Relaxed structures: Cmce Ga(111) on Fd-3m C(110)

2 cells of Ga(111) on 6 of C(110), with [1-10] along [1-1-2]; the film is strained by +4.5% and −0.8% in the plane and −0.9% along its normal. The learned potential PET-MAD placed the film on the substrate, for up to three pairs of terminations. DFT then relaxed up to 6 Å on each side of the interface, with the rest of the substrate held and the rest of the film rigid, and the same atoms of each slab alone.

The strained slab of Cmce Ga(111) alone (Ga32), relaxed in r2SCAN+rVV10:
32
Lattice="2.5165 3.5588 0 -10.0658 7.1176 0 0 0 22.4" pbc="T T F"
Ga 0.103 1.656 6.608
Ga -3.667 6.996 6.612
Ga -1.548 3.842 6.729
Ga -7.841 5.624 6.732
Ga -3.78 2.796 6.821
Ga -7.557 8.14 6.826
Ga 0.948 3.771 7.596
Ga -5.346 5.559 7.594
Ga -0.956 4.916 9.147
Ga -7.247 6.697 9.15
Ga -4.841 3.637 9.456
Ga -8.616 8.973 9.459
Ga -0.84 0.992 9.99
Ga -4.613 6.33 9.99
Ga -2.285 3.316 10.485
Ga -6.059 8.655 10.486
Ga -4.319 4.479 11.959
Ga -8.094 9.818 11.959
Ga 0.458 4.997 12.384
Ga -5.833 6.777 12.384
Ga -1.796 4.113 13.036
Ga -8.088 5.893 13.036
Ga 0.61 1.077 13.229
Ga -3.165 6.415 13.229
Ga -1.271 2.145 14.788
Ga -5.046 7.483 14.788
Ga -2.854 5.025 15.557
Ga -9.146 6.805 15.557
Ga 1.191 2.195 15.701
Ga -5.1 3.974 15.701
Ga -0.485 4.316 15.803
Ga -6.776 6.095 15.803
